Relaxed structures from a DFT study of H at the coincidence interface of Al(111) with Al2-terminated α-Al2O3(0001)

They can include metastable forms and reference structures, such as a clean host or a free molecule. Learned potentials proposed many of the starting structures, and made any amorphous part.

A periodic cell (Al112HO48), relaxed in r2SCAN with the first 32 atoms held:
161
Lattice="8.4746 4.8928 0 -8.4746 4.8928 0 0 0 24.939" pbc="T T T"
Al 4.231 2.443 0.05
Al -0.007 4.89 0.05
Al 8.468 4.89 0.05
Al 4.231 7.336 0.05
O -1.29 0.753 21.197
O -5.527 3.199 21.197
O -2.948 3.177 21.197
O 2.947 3.199 21.197
O -0.02 3.4 21.197
O -7.185 5.623 21.197
O -1.29 5.646 21.197
O 1.29 5.623 21.197
O -4.257 5.847 21.197
O 4.218 5.847 21.197
O -2.948 8.069 21.197
O -0.02 8.293 21.197
Al 1.406 2.443 21.982
Al -2.832 4.89 21.982
Al 5.643 4.89 21.982
Al 1.406 7.336 21.982
Al 4.231 2.443 22.5
Al -0.007 4.89 22.5
Al 8.468 4.89 22.5
Al 4.231 7.336 22.5
Al 1.406 2.443 24.58
Al -2.832 4.89 24.58
Al 5.643 4.89 24.58
Al 1.406 7.336 24.58
Al -1.419 2.443 24.854
Al -5.656 4.89 24.854
Al 2.818 4.89 24.854
Al -1.419 7.336 24.854
Al 2.79 1.627 2.232
Al 0.012 1.652 2.229
Al -4.231 4.102 2.229
Al -1.449 4.076 2.225
Al 1.427 4.051 2.229
Al 4.248 4.098 2.235
Al 7.026 4.069 2.225
Al -2.815 6.496 2.236
Al 0.01 6.544 2.236
Al 2.791 6.522 2.232
Al 5.66 6.494 2.228
Al 1.422 8.942 2.236
Al -5.651 3.265 4.543
Al -2.837 3.259 4.513
Al -0.002 3.265 4.511
Al 2.824 3.264 4.542
Al -7.068 5.702 4.54
Al -4.25 5.704 4.536
Al -1.415 5.709 4.543
Al 1.409 5.701 4.538
Al 4.227 5.704 4.538
Al 7.063 5.7 4.516
Al -2.827 8.146 4.539
Al -0.011 8.149 4.536
Al -1.413 2.445 6.736
Al 4.238 2.448 6.849
Al -5.643 4.886 6.84
Al 2.816 4.888 6.843
Al -1.414 7.348 6.84
Al 1.413 7.337 6.845
Al -0.001 0.008 6.856
Al -4.228 2.445 6.859
Al 1.406 2.441 6.855
Al -2.82 4.885 6.853
Al -0.006 4.889 6.858
Al 5.652 4.899 6.855
H -1.416 2.444 8.638
Al 0.096 1.562 9.204
Al -4.231 4.063 9.158
Al 1.394 4.072 9.161
Al 4.199 4.056 9.162
Al 7.063 4.092 9.162
Al -1.407 4.196 9.208
Al -5.618 6.506 9.166
Al 2.795 6.505 9.166
Al 5.539 6.471 9.208
Al -2.831 6.561 9.164
Al -0.005 6.553 9.159
Al 1.436 8.953 9.163
Al -0.001 3.213 11.454
Al -2.789 3.287 11.458
Al 2.774 3.281 11.466
Al 5.685 3.29 11.468
Al 4.204 5.641 11.487
Al -6.993 5.714 11.488
Al -4.234 5.657 11.467
Al 1.437 5.726 11.466
Al 7.014 5.73 11.455
Al -1.462 5.768 11.485
Al -0.001 8.118 11.466
Al 2.788 8.171 11.465
Al -0.005 0.003 13.501
Al 4.228 2.447 13.502
Al -0.014 4.896 13.501
Al 4.229 7.335 13.501
Al -1.421 2.443 13.834
Al -5.657 4.888 13.847
Al 2.815 4.891 13.847
Al -1.418 7.339 13.848
O -0.011 1.498 14.782
O -4.245 3.941 14.786
O 4.227 3.942 14.788
O -1.304 4.138 14.781
O 1.289 4.144 14.784
O 7.172 4.142 14.785
O -0.01 6.39 14.79
O -5.54 6.586 14.788
O -2.946 6.592 14.787
O 2.934 6.586 14.789
O 5.53 6.59 14.782
O 1.292 9.037 14.789
Al 1.405 2.444 15.547
Al -2.831 4.891 15.548
Al 5.643 4.892 15.548
Al 1.406 7.338 15.551
Al 4.231 2.444 16.111
Al -0.006 4.891 16.11
Al 8.468 4.89 16.11
Al 4.231 7.337 16.11
O 1.402 0.953 16.925
O 0.115 3.193 16.924
O 2.699 3.188 16.925
O -2.834 3.398 16.924
O 5.641 3.399 16.925
O -4.122 5.639 16.926
O -1.538 5.633 16.924
O 4.353 5.64 16.925
O 6.937 5.634 16.924
O 1.403 5.845 16.926
O 0.115 8.086 16.926
O 2.699 8.08 16.926
Al -1.419 2.444 17.706
Al -5.657 4.891 17.707
Al 2.818 4.891 17.707
Al -1.419 7.336 17.707
Al 1.406 2.444 18.214
Al -2.832 4.89 18.214
Al 5.643 4.89 18.215
Al 1.406 7.337 18.216
O -2.71 1.694 19.059
O -0.125 1.701 19.059
O -1.423 3.936 19.059
O -6.947 4.141 19.06
O -4.362 4.147 19.06
O 1.527 4.141 19.06
O 4.112 4.147 19.059
O -5.66 6.382 19.059
O 2.814 6.382 19.06
O -2.71 6.587 19.059
O -0.125 6.593 19.06
O -1.423 8.829 19.06
Al 4.231 2.443 19.835
Al -0.007 4.89 19.835
Al 8.468 4.89 19.835
Al 4.231 7.336 19.835
Al -1.419 2.443 20.365
Al -5.656 4.89 20.366
Al 2.818 4.89 20.366
Al -1.419 7.336 20.366

A periodic cell (Al112HO48), relaxed in r2SCAN with the first 32 atoms held:
161
Lattice="8.4746 4.8928 0 -8.4746 4.8928 0 0 0 24.939" pbc="T T T"
Al 4.231 2.443 0.05
Al -0.007 4.89 0.05
Al 8.468 4.89 0.05
Al 4.231 7.336 0.05
O -1.29 0.753 21.197
O -5.527 3.199 21.197
O -2.948 3.177 21.197
O 2.947 3.199 21.197
O -0.02 3.4 21.197
O -7.185 5.623 21.197
O -1.29 5.646 21.197
O 1.29 5.623 21.197
O -4.257 5.847 21.197
O 4.218 5.847 21.197
O -2.948 8.069 21.197
O -0.02 8.293 21.197
Al 1.406 2.443 21.982
Al -2.832 4.89 21.982
Al 5.643 4.89 21.982
Al 1.406 7.336 21.982
Al 4.231 2.443 22.5
Al -0.007 4.89 22.5
Al 8.468 4.89 22.5
Al 4.231 7.336 22.5
Al 1.406 2.443 24.58
Al -2.832 4.89 24.58
Al 5.643 4.89 24.58
Al 1.406 7.336 24.58
Al -1.419 2.443 24.854
Al -5.656 4.89 24.854
Al 2.818 4.89 24.854
Al -1.419 7.336 24.854
Al 2.792 1.632 2.225
Al 0.009 1.658 2.227
Al -4.227 4.102 2.234
Al -1.45 4.077 2.232
Al 1.423 4.051 2.234
Al 4.246 4.101 2.235
Al 7.024 4.074 2.223
Al -2.814 6.496 2.236
Al 0.01 6.542 2.228
Al 2.79 6.521 2.231
Al 5.655 6.498 2.227
Al 1.425 8.941 2.227
Al -1.423 0.828 4.511
Al -5.653 3.264 4.541
Al -2.831 3.259 4.54
Al -0.013 3.261 4.536
Al 2.824 3.266 4.541
Al -7.054 5.709 4.508
Al -4.247 5.707 4.537
Al -1.415 5.711 4.543
Al 1.406 5.702 4.538
Al 4.225 5.708 4.535
Al -0.012 8.141 4.506
Al -2.829 8.15 4.537
Al 0.001 0.004 6.728
Al -1.408 2.444 6.843
Al -5.657 4.892 6.844
Al -2.825 4.894 6.846
Al 2.825 4.895 6.836
Al -1.412 7.35 6.845
Al -4.23 2.445 6.851
Al 1.407 2.443 6.852
Al 4.229 2.444 6.855
Al -0.002 4.906 6.852
Al 5.656 4.891 6.851
Al 1.412 7.345 6.851
H 0 0.002 8.584
Al -2.816 1.627 9.16
Al 2.811 1.623 9.161
Al -0.011 1.739 9.195
Al -6.969 4.029 9.198
Al -4.217 4.061 9.161
Al -1.415 4.11 9.165
Al 1.41 4.115 9.166
Al 4.202 4.058 9.162
Al -2.856 6.512 9.166
Al -0.008 6.537 9.157
Al 2.853 6.506 9.166
Al -1.504 8.913 9.2
Al -1.455 0.841 11.449
Al 1.447 0.835 11.449
Al -0.006 3.236 11.483
Al -5.677 3.278 11.484
Al -2.782 3.28 11.47
Al 2.775 3.288 11.468
Al -4.248 5.658 11.47
Al -1.457 5.741 11.47
Al 1.451 5.735 11.469
Al 4.237 5.658 11.468
Al -0.005 8.11 11.451
Al -2.805 8.165 11.484
Al 4.22 2.441 13.509
Al -0.01 4.904 13.509
Al 8.465 4.892 13.495
Al 4.237 7.335 13.509
Al -1.416 2.452 13.843
Al -5.651 4.883 13.843
Al 2.817 4.89 13.845
Al -1.428 7.335 13.843
O -0.009 1.496 14.782
O -4.244 3.941 14.792
O 4.226 3.941 14.79
O -1.302 4.143 14.791
O 1.291 4.147 14.79
O 7.172 4.14 14.782
O -0.01 6.394 14.789
O -5.543 6.584 14.787
O -2.949 6.59 14.791
O 2.937 6.585 14.789
O 5.533 6.589 14.787
O 1.292 9.038 14.781
Al 1.404 2.445 15.549
Al 5.644 4.89 15.549
Al 1.407 7.339 15.549
Al -2.831 4.891 15.553
Al 4.231 2.444 16.114
Al -0.006 4.891 16.114
Al 8.469 4.891 16.108
Al 4.231 7.337 16.114
O 1.402 0.952 16.925
O 0.115 3.192 16.927
O 2.699 3.187 16.927
O -2.834 3.398 16.928
O 5.641 3.399 16.926
O -4.122 5.639 16.928
O -1.538 5.635 16.928
O 4.354 5.639 16.927
O 6.938 5.633 16.925
O 1.403 5.846 16.927
O 0.116 8.087 16.925
O 2.699 8.081 16.926
Al -1.419 2.443 17.708
Al -5.657 4.891 17.708
Al 2.818 4.891 17.708
Al -1.418 7.338 17.708
Al 1.406 2.444 18.215
Al -2.831 4.89 18.218
Al 5.644 4.89 18.215
Al 1.406 7.337 18.215
O -2.709 1.694 19.06
O -0.125 1.7 19.06
O -1.423 3.936 19.061
O -6.947 4.141 19.06
O -4.362 4.147 19.061
O 1.528 4.141 19.06
O 4.113 4.147 19.06
O -5.661 6.382 19.06
O 2.815 6.383 19.06
O -2.71 6.587 19.061
O -0.125 6.594 19.06
O -1.423 8.829 19.06
Al 4.23 2.443 19.836
Al -0.007 4.89 19.836
Al 8.468 4.89 19.836
Al 4.231 7.336 19.836
Al -1.419 2.444 20.366
Al -5.656 4.89 20.366
Al 2.818 4.89 20.366
Al -1.419 7.336 20.366

A periodic cell (Al111HO48), relaxed in r2SCAN with the first 32 atoms held:
160
Lattice="8.4746 4.8928 0 -8.4746 4.8928 0 0 0 24.939" pbc="T T T"
Al 4.231 2.443 0.05
Al -0.007 4.89 0.05
Al 8.468 4.89 0.05
Al 4.231 7.336 0.05
O -1.29 0.753 21.197
O -5.527 3.199 21.197
O -2.948 3.177 21.197
O 2.947 3.199 21.197
O -0.02 3.4 21.197
O -7.185 5.623 21.197
O -1.29 5.646 21.197
O 1.29 5.623 21.197
O -4.257 5.847 21.197
O 4.218 5.847 21.197
O -2.948 8.069 21.197
O -0.02 8.293 21.197
Al 1.406 2.443 21.982
Al -2.832 4.89 21.982
Al 5.643 4.89 21.982
Al 1.406 7.336 21.982
Al 4.231 2.443 22.5
Al -0.007 4.89 22.5
Al 8.468 4.89 22.5
Al 4.231 7.336 22.5
Al 1.406 2.443 24.58
Al -2.832 4.89 24.58
Al 5.643 4.89 24.58
Al 1.406 7.336 24.58
Al -1.419 2.443 24.854
Al -5.656 4.89 24.854
Al 2.818 4.89 24.854
Al -1.419 7.336 24.854
Al 2.792 1.627 2.229
Al 0.006 1.653 2.226
Al 1.423 4.049 2.232
Al -4.228 4.099 2.24
Al -1.449 4.076 2.229
Al 4.248 4.101 2.233
Al 7.03 4.076 2.236
Al -2.815 6.497 2.238
Al 0.012 6.547 2.238
Al 2.79 6.523 2.233
Al 5.66 6.499 2.238
Al 1.422 8.942 2.233
Al -1.414 0.821 4.548
Al -5.644 3.266 4.546
Al -0.018 3.264 4.529
Al 2.823 3.265 4.537
Al -7.063 5.696 4.529
Al -4.251 5.702 4.541
Al -1.409 5.716 4.545
Al 1.406 5.703 4.543
Al 4.224 5.708 4.538
Al -2.828 8.15 4.542
Al -2.819 3.255 4.553
Al -0.007 8.162 4.551
Al 1.388 2.432 6.832
Al -1.414 7.341 6.846
Al -0.005 0.02 6.877
Al -4.241 2.45 6.856
Al -1.399 2.433 6.873
Al 4.223 2.443 6.865
Al -5.657 4.902 6.851
Al -2.829 4.896 6.855
Al 0.002 4.887 6.862
Al 2.81 4.885 6.857
Al 5.639 4.886 6.859
Al 1.416 7.336 6.853
H 1.293 2.376 8.675
Al -2.786 1.634 9.169
Al -7.073 4.117 9.172
Al -4.212 4.059 9.174
Al -1.387 4.059 9.171
Al 1.396 4.137 9.2
Al 4.219 4.065 9.169
Al 7.087 4.12 9.167
Al -5.604 6.483 9.2
Al -2.798 6.533 9.173
Al 2.843 6.548 9.175
Al -0.002 6.551 9.167
Al -1.421 0.848 11.434
Al 1.428 0.834 11.443
Al -0.009 3.19 11.43
Al -5.69 3.298 11.466
Al -2.767 3.274 11.47
Al 2.783 3.286 11.451
Al 5.693 3.287 11.465
Al -4.214 5.644 11.484
Al -1.445 5.736 11.463
Al 4.248 5.66 11.463
Al 1.469 5.757 11.487
Al 0 8.116 11.463
Al -4.247 2.454 13.502
Al -0.002 4.873 13.489
Al 8.458 4.894 13.501
Al -4.245 7.332 13.499
Al -1.424 2.434 13.842
Al -5.66 4.892 13.834
Al 2.814 4.894 13.844
Al -1.416 7.327 13.848
O -0.009 1.493 14.786
O -4.248 3.941 14.787
O 4.225 3.94 14.778
O -1.302 4.135 14.779
O 1.293 4.139 14.783
O -0.009 6.384 14.784
O -5.54 6.584 14.782
O -2.944 6.588 14.786
O 2.935 6.585 14.785
O 5.526 6.587 14.784
O -1.303 9.027 14.784
O 1.291 9.034 14.78
Al 1.406 2.441 15.549
Al -2.831 4.887 15.547
Al 5.641 4.887 15.546
Al 1.405 7.336 15.546
Al -0.006 4.889 16.105
Al 8.468 4.888 16.109
Al -4.244 7.333 16.109
Al 4.23 7.335 16.11
O 1.403 0.95 16.924
O 0.116 3.191 16.923
O 2.7 3.185 16.923
O -2.834 3.397 16.924
O 5.639 3.397 16.923
O -4.122 5.637 16.924
O -1.538 5.631 16.923
O 4.352 5.636 16.924
O 6.936 5.631 16.924
O 1.403 5.843 16.923
O 0.115 8.084 16.923
O 2.699 8.078 16.925
Al -1.419 2.442 17.705
Al -5.656 4.888 17.706
Al 2.818 4.888 17.706
Al -1.42 7.335 17.705
Al 1.406 2.442 18.215
Al -2.831 4.889 18.214
Al 5.643 4.889 18.213
Al 1.406 7.335 18.214
O -2.71 1.693 19.059
O -0.125 1.7 19.058
O -1.423 3.935 19.059
O -6.947 4.139 19.059
O -4.362 4.146 19.059
O 1.528 4.139 19.059
O 4.112 4.146 19.059
O -5.66 6.381 19.059
O 2.814 6.381 19.059
O -2.71 6.586 19.058
O -0.125 6.592 19.058
O -1.423 8.828 19.058
Al 4.231 2.443 19.835
Al -0.007 4.889 19.835
Al 8.468 4.889 19.835
Al 4.231 7.335 19.835
Al -1.419 2.443 20.365
Al -5.657 4.889 20.365
Al 2.818 4.889 20.365
Al -1.42 7.336 20.365

A slab (Al112HO48), relaxed in r2SCAN with the first 32 atoms held:
161
Lattice="8.4746 4.8928 0 -8.4746 4.8928 0 0 0 36.12" pbc="T T F"
O -1.29 0.753 14.397
O -5.527 3.199 14.397
O -2.948 3.176 14.397
O 2.947 3.199 14.397
O -0.02 3.4 14.397
O -7.185 5.623 14.397
O -1.29 5.645 14.397
O 1.29 5.623 14.397
O -4.257 5.846 14.397
O 4.218 5.846 14.397
O -2.948 8.069 14.397
O -0.02 8.293 14.397
Al 1.406 2.443 15.181
Al -2.832 4.889 15.181
Al 5.643 4.889 15.181
Al 1.406 7.336 15.181
Al 4.231 2.443 15.699
Al -0.007 4.889 15.699
Al 8.468 4.889 15.699
Al 4.231 7.336 15.699
Al 1.406 2.443 17.78
Al -2.832 4.889 17.78
Al 5.643 4.889 17.78
Al 1.406 7.336 17.78
Al -1.419 2.443 18.053
Al -5.656 4.889 18.053
Al 2.818 4.889 18.053
Al -1.419 7.336 18.053
Al 4.231 2.443 18.189
Al -0.007 4.889 18.189
Al 8.468 4.889 18.189
Al 4.231 7.336 18.189
H -1.421 2.439 5.727
Al 0.293 6.175 5.908
Al 2.957 6.964 5.912
Al 0.942 8.872 5.917
Al 4.228 2.441 6.665
Al -1.42 2.443 7.305
Al 2.775 4.818 7.28
Al -5.569 4.884 7.278
Al -1.46 7.411 7.281
O 0.034 6.466 7.916
O 2.844 6.584 7.916
O 1.338 8.96 7.916
O -0.001 1.563 8.017
O 2.95 1.708 7.979
O 4.236 3.918 7.979
O -4.221 4.042 8.044
O -1.366 4.111 8.018
O 1.368 4.071 8.04
O 7.072 4.109 8.043
O 5.584 6.547 8.018
O -2.969 6.594 7.979
Al 1.383 2.42 8.775
Al -2.799 4.881 8.777
Al 5.635 4.921 8.777
Al 1.405 7.336 8.836
Al -0.047 0.027 9.063
Al -4.199 2.463 9.062
Al -0.012 4.841 9.06
Al 4.231 2.443 9.342
O 1.42 0.932 10.081
O 0.125 3.199 10.14
O -2.845 3.401 10.141
O 4.327 5.632 10.081
O 6.939 5.622 10.141
O -1.53 5.658 10.081
O 1.389 5.844 10.095
O 0.122 8.097 10.095
O 2.706 8.068 10.095
O 2.721 3.175 10.161
O 5.619 3.384 10.162
O -4.123 5.663 10.162
Al -1.419 2.443 10.847
Al -5.663 4.872 10.864
Al 2.806 4.904 10.864
Al -1.4 7.339 10.864
Al 1.4 2.444 11.394
Al -2.829 4.884 11.395
Al 5.647 4.894 11.395
Al 1.406 7.336 11.397
O -2.712 1.688 12.267
O -0.119 1.701 12.267
O -1.426 3.94 12.267
O -6.946 4.134 12.257
O -4.368 4.147 12.267
O 1.532 4.145 12.267
O 4.118 4.157 12.273
O -5.672 6.381 12.273
O 2.809 6.384 12.257
O -2.703 6.576 12.273
O -0.12 6.597 12.257
O -1.421 8.822 12.267
Al 4.231 2.443 13.001
Al -0.006 4.889 12.995
Al 8.467 4.89 12.995
Al 4.231 7.336 12.995
Al -1.419 2.443 13.521
Al -5.656 4.891 13.527
Al 2.82 4.888 13.527
Al -1.421 7.335 13.527
Al 2.795 1.625 20.374
Al 0.007 1.657 20.373
Al -4.23 4.103 20.373
Al -1.442 4.072 20.374
Al 1.427 4.059 20.378
Al 4.244 4.103 20.373
Al 7.033 4.072 20.374
Al -2.81 6.505 20.378
Al 0.007 6.55 20.373
Al 2.795 6.518 20.374
Al 5.665 6.505 20.378
Al 1.428 8.952 20.378
Al -1.414 0.819 22.698
Al -5.651 3.266 22.698
Al -2.831 3.251 22.697
Al -0.015 3.262 22.697
Al 2.824 3.266 22.698
Al -7.069 5.697 22.697
Al -4.252 5.709 22.697
Al -1.414 5.712 22.698
Al 1.406 5.697 22.697
Al 4.223 5.709 22.697
Al -2.832 8.143 22.697
Al -0.015 8.155 22.697
Al -1.418 2.445 25.019
Al 1.407 2.445 25.033
Al 4.231 2.444 25.027
Al -5.656 4.892 25.019
Al -2.83 4.891 25.033
Al -0.007 4.891 25.027
Al 2.819 4.892 25.019
Al 5.644 4.891 25.033
Al 8.468 4.891 25.027
Al -1.418 7.338 25.019
Al 1.407 7.337 25.033
Al 4.231 7.337 25.027
Al -2.827 1.634 27.341
Al -0.009 1.63 27.341
Al -7.065 4.08 27.341
Al -4.246 4.077 27.341
Al -1.416 4.072 27.342
Al 1.41 4.08 27.341
Al 4.228 4.077 27.341
Al -5.653 6.519 27.342
Al -2.827 6.527 27.341
Al -0.009 6.523 27.341
Al 2.821 6.519 27.342
Al -1.416 8.965 27.342
Al 1.405 0.817 29.686
Al -2.832 3.264 29.686
Al -0.002 3.262 29.68
Al 2.82 3.258 29.687
Al 5.643 3.264 29.686
Al -4.239 5.708 29.68
Al -1.417 5.704 29.687
Al 1.405 5.71 29.686
Al 4.236 5.708 29.68
Al 7.057 5.704 29.687
Al -0.001 8.154 29.68
Al 2.82 8.151 29.687

A slab (Al112O48), relaxed in r2SCAN with the first 32 atoms held:
160
Lattice="8.4746 4.8928 0 -8.4746 4.8928 0 0 0 36.12" pbc="T T F"
O -1.29 0.753 14.397
O -5.527 3.199 14.397
O -2.948 3.176 14.397
O 2.947 3.199 14.397
O -0.02 3.4 14.397
O -7.185 5.623 14.397
O -1.29 5.645 14.397
O 1.29 5.623 14.397
O -4.257 5.846 14.397
O 4.218 5.846 14.397
O -2.948 8.069 14.397
O -0.02 8.293 14.397
Al 1.406 2.443 15.181
Al -2.832 4.889 15.181
Al 5.643 4.889 15.181
Al 1.406 7.336 15.181
Al 4.231 2.443 15.699
Al -0.007 4.889 15.699
Al 8.468 4.889 15.699
Al 4.231 7.336 15.699
Al 1.406 2.443 17.78
Al -2.832 4.889 17.78
Al 5.643 4.889 17.78
Al 1.406 7.336 17.78
Al -1.419 2.443 18.053
Al -5.656 4.889 18.053
Al 2.818 4.889 18.053
Al -1.419 7.336 18.053
Al 4.231 2.443 18.189
Al -0.007 4.889 18.189
Al 8.468 4.889 18.189
Al 4.231 7.336 18.189
Al 0.31 6.136 5.852
Al 2.992 6.987 5.852
Al 0.914 8.885 5.852
Al 4.231 2.443 6.621
Al 2.75 4.843 7.234
Al -5.583 4.854 7.234
Al -1.425 7.418 7.234
Al -1.419 2.443 7.774
O 0.033 6.463 7.949
O 2.847 6.583 7.949
O 1.336 8.96 7.949
O 0.035 1.558 7.988
O 4.216 3.923 7.972
O -1.38 4.145 7.989
O 5.561 6.519 7.989
O -5.519 6.584 7.972
O -2.956 6.608 7.972
O -4.221 4.042 8.051
O 1.366 4.07 8.051
O 7.072 4.11 8.051
Al 1.436 2.426 8.783
Al -2.832 4.925 8.783
Al 5.612 4.872 8.783
Al 1.406 7.336 8.826
Al -4.248 2.466 9.072
Al 0.015 4.881 9.072
Al -0.025 9.767 9.072
Al 4.231 2.443 9.31
O 1.416 0.937 10.082
O 0.098 3.193 10.118
O -2.827 3.382 10.118
O 4.334 5.633 10.082
O 6.946 5.647 10.118
O -1.533 5.651 10.082
O 1.39 5.843 10.112
O 0.12 8.096 10.112
O 2.707 8.069 10.112
O 2.718 3.168 10.156
O 5.615 3.39 10.157
O -4.116 5.663 10.156
Al -1.419 2.443 10.916
Al -5.662 4.875 10.87
Al 2.809 4.901 10.87
Al -1.404 7.338 10.87
Al 1.399 2.44 11.397
Al -2.825 4.885 11.397
Al 5.644 4.897 11.397
Al 1.406 7.336 11.403
O -2.709 1.69 12.268
O -0.122 1.703 12.268
O -1.427 3.936 12.268
O -6.944 4.137 12.259
O -4.361 4.146 12.261
O 1.526 4.139 12.261
O 4.115 4.157 12.268
O -5.67 6.379 12.268
O 2.81 6.381 12.259
O -2.702 6.579 12.268
O -0.124 6.597 12.259
O -1.423 8.83 12.261
Al 4.231 2.443 13.007
Al -0.005 4.891 13.004
Al 4.228 7.336 13.004
Al -0.006 9.78 13.004
Al -5.655 4.891 13.535
Al 2.819 4.887 13.535
Al -1.422 7.336 13.535
Al -1.419 2.443 13.553
Al 2.796 1.626 20.375
Al 0.008 1.657 20.374
Al -4.23 4.103 20.374
Al -1.442 4.072 20.375
Al 1.427 4.059 20.378
Al 4.245 4.103 20.374
Al 7.033 4.072 20.375
Al -2.81 6.505 20.378
Al 0.008 6.55 20.374
Al 2.796 6.518 20.375
Al 5.665 6.505 20.378
Al 1.428 8.952 20.378
Al -1.414 0.819 22.699
Al -5.651 3.266 22.699
Al -2.831 3.251 22.698
Al -0.014 3.262 22.697
Al 2.824 3.266 22.699
Al -7.069 5.697 22.698
Al -4.252 5.709 22.697
Al -1.414 5.712 22.699
Al 1.406 5.697 22.698
Al 4.223 5.709 22.697
Al -2.831 8.143 22.698
Al -0.014 8.155 22.697
Al -1.418 2.445 25.02
Al 1.407 2.444 25.034
Al 4.231 2.444 25.028
Al -5.655 4.892 25.02
Al -2.83 4.891 25.034
Al -0.006 4.891 25.028
Al 2.819 4.892 25.02
Al 5.644 4.891 25.034
Al 8.468 4.891 25.028
Al -1.418 7.338 25.02
Al 1.407 7.337 25.034
Al 4.231 7.337 25.028
Al -2.827 1.634 27.342
Al -0.009 1.63 27.342
Al -7.064 4.08 27.342
Al -4.246 4.077 27.342
Al -1.416 4.072 27.343
Al 1.41 4.08 27.342
Al 4.228 4.077 27.342
Al -5.653 6.519 27.343
Al -2.827 6.527 27.342
Al -0.009 6.523 27.342
Al 2.822 6.519 27.343
Al -1.416 8.965 27.343
Al 1.406 0.817 29.686
Al -2.832 3.264 29.686
Al -0.001 3.261 29.681
Al 2.82 3.257 29.688
Al 5.643 3.264 29.686
Al -4.239 5.708 29.681
Al -1.417 5.704 29.688
Al 1.406 5.71 29.686
Al 4.236 5.708 29.681
Al 7.058 5.704 29.688
Al -0.001 8.154 29.681
Al 2.82 8.15 29.688

A slab (Al112HO48), relaxed in r2SCAN with the first 32 atoms held:
161
Lattice="8.4746 4.8928 0 -8.4746 4.8928 0 0 0 36.12" pbc="T T F"
O -1.29 0.753 14.397
O -5.527 3.199 14.397
O -2.948 3.176 14.397
O 2.947 3.199 14.397
O -0.02 3.4 14.397
O -7.185 5.623 14.397
O -1.29 5.645 14.397
O 1.29 5.623 14.397
O -4.257 5.846 14.397
O 4.218 5.846 14.397
O -2.948 8.069 14.397
O -0.02 8.293 14.397
Al 1.406 2.443 15.181
Al -2.832 4.889 15.181
Al 5.643 4.889 15.181
Al 1.406 7.336 15.181
Al 4.231 2.443 15.699
Al -0.007 4.889 15.699
Al 8.468 4.889 15.699
Al 4.231 7.336 15.699
Al 1.406 2.443 17.78
Al -2.832 4.889 17.78
Al 5.643 4.889 17.78
Al 1.406 7.336 17.78
Al -1.419 2.443 18.053
Al -5.656 4.889 18.053
Al 2.818 4.889 18.053
Al -1.419 7.336 18.053
Al 4.231 2.443 18.189
Al -0.007 4.889 18.189
Al 8.468 4.889 18.189
Al 4.231 7.336 18.189
Al 4.213 2.454 6.5
Al -0.025 4.901 6.5
Al 8.45 4.901 6.5
Al 4.212 7.347 6.5
Al -1.424 2.44 7.133
Al -5.661 4.886 7.134
Al 2.813 4.887 7.133
Al -1.424 7.333 7.134
O 0.004 1.503 7.984
O 2.918 1.702 7.978
O -4.233 3.95 7.985
O 4.241 3.949 7.984
O -1.319 4.149 7.978
O 1.289 4.127 7.982
O 7.156 4.148 7.978
O 0.004 6.396 7.984
O -2.948 6.574 7.982
O 2.918 6.595 7.978
O 5.526 6.573 7.982
O 1.289 9.02 7.982
Al 1.404 2.444 8.762
Al -2.833 4.891 8.762
Al 5.642 4.891 8.762
Al 1.404 7.337 8.762
Al 4.231 2.443 9.245
Al -0.006 4.89 9.245
Al 8.468 4.89 9.245
Al 4.231 7.336 9.245
O 1.402 0.949 10.12
O 0.112 3.195 10.12
O 2.702 3.187 10.12
O -2.835 3.395 10.12
O 5.639 3.395 10.12
O -4.125 5.641 10.12
O -1.535 5.633 10.12
O 4.35 5.641 10.12
O 6.939 5.633 10.12
O 1.402 5.841 10.12
O 0.112 8.087 10.12
O 2.702 8.079 10.12
Al -1.419 2.443 10.89
Al -5.657 4.889 10.89
Al 2.818 4.889 10.89
Al -1.419 7.336 10.89
Al 1.406 2.443 11.406
Al -2.832 4.889 11.406
Al 5.643 4.889 11.406
Al 1.406 7.336 11.406
O -2.709 1.692 12.26
O -0.124 1.702 12.26
O -1.424 3.935 12.261
O -6.946 4.139 12.261
O -4.362 4.148 12.26
O 1.528 4.138 12.261
O 4.113 4.148 12.26
O -5.662 6.382 12.261
O 2.813 6.382 12.261
O -2.709 6.585 12.261
O -0.124 6.594 12.261
O -1.425 8.828 12.261
Al 4.23 2.443 13.021
Al -0.007 4.889 13.022
Al 8.467 4.89 13.022
Al 4.231 7.336 13.022
Al -1.419 2.443 13.551
Al -5.657 4.889 13.551
Al 2.818 4.89 13.551
Al -1.419 7.336 13.551
Al 2.793 1.628 20.377
Al 0.007 1.656 20.378
Al -4.234 4.103 20.374
Al -1.443 4.073 20.38
Al 1.428 4.061 20.38
Al 4.245 4.102 20.373
Al 7.032 4.071 20.374
Al -2.811 6.504 20.377
Al 0.006 6.547 20.377
Al 2.796 6.519 20.375
Al 5.663 6.504 20.383
Al 1.425 8.952 20.378
Al -5.652 3.266 22.696
Al -2.835 3.254 22.703
Al -0.017 3.261 22.692
Al 2.821 3.264 22.704
Al -7.07 5.699 22.702
Al -4.253 5.708 22.696
Al -1.417 5.712 22.703
Al 1.404 5.699 22.702
Al 4.219 5.707 22.697
Al 7.06 5.708 22.704
Al -2.832 8.143 22.695
Al -0.016 8.156 22.697
Al -0.008 0.006 25.041
Al -1.416 2.447 25.01
Al 1.406 2.444 25.026
Al 4.23 2.443 25.025
Al -5.657 4.889 25.016
Al -2.825 4.887 25.047
Al -0.008 4.89 25.021
Al 2.809 4.888 25.032
Al 5.641 4.887 25.03
Al -1.422 7.341 25.016
Al 1.405 7.34 25.031
Al 4.224 7.338 25.025
Al -7.067 4.082 27.338
Al -4.248 4.074 27.335
Al 4.223 4.072 27.337
Al 7.055 4.074 27.337
Al -5.654 6.517 27.328
Al -2.828 6.525 27.336
Al -0.011 6.527 27.329
Al 2.814 6.517 27.339
Al 5.64 6.523 27.327
Al -0.01 1.653 27.362
Al -1.398 4.06 27.364
Al 1.387 4.067 27.366
Al 2.831 3.249 29.662
Al -2.85 3.257 29.658
Al 5.64 3.264 29.681
Al -7.058 5.701 29.659
Al -4.24 5.707 29.67
Al -1.421 5.721 29.661
Al 1.403 5.725 29.662
Al 4.232 5.706 29.672
Al 7.043 5.693 29.66
Al 2.817 8.149 29.684
Al -0.004 8.154 29.672
Al -0.005 3.261 30.044
H -0.033 3.254 31.654
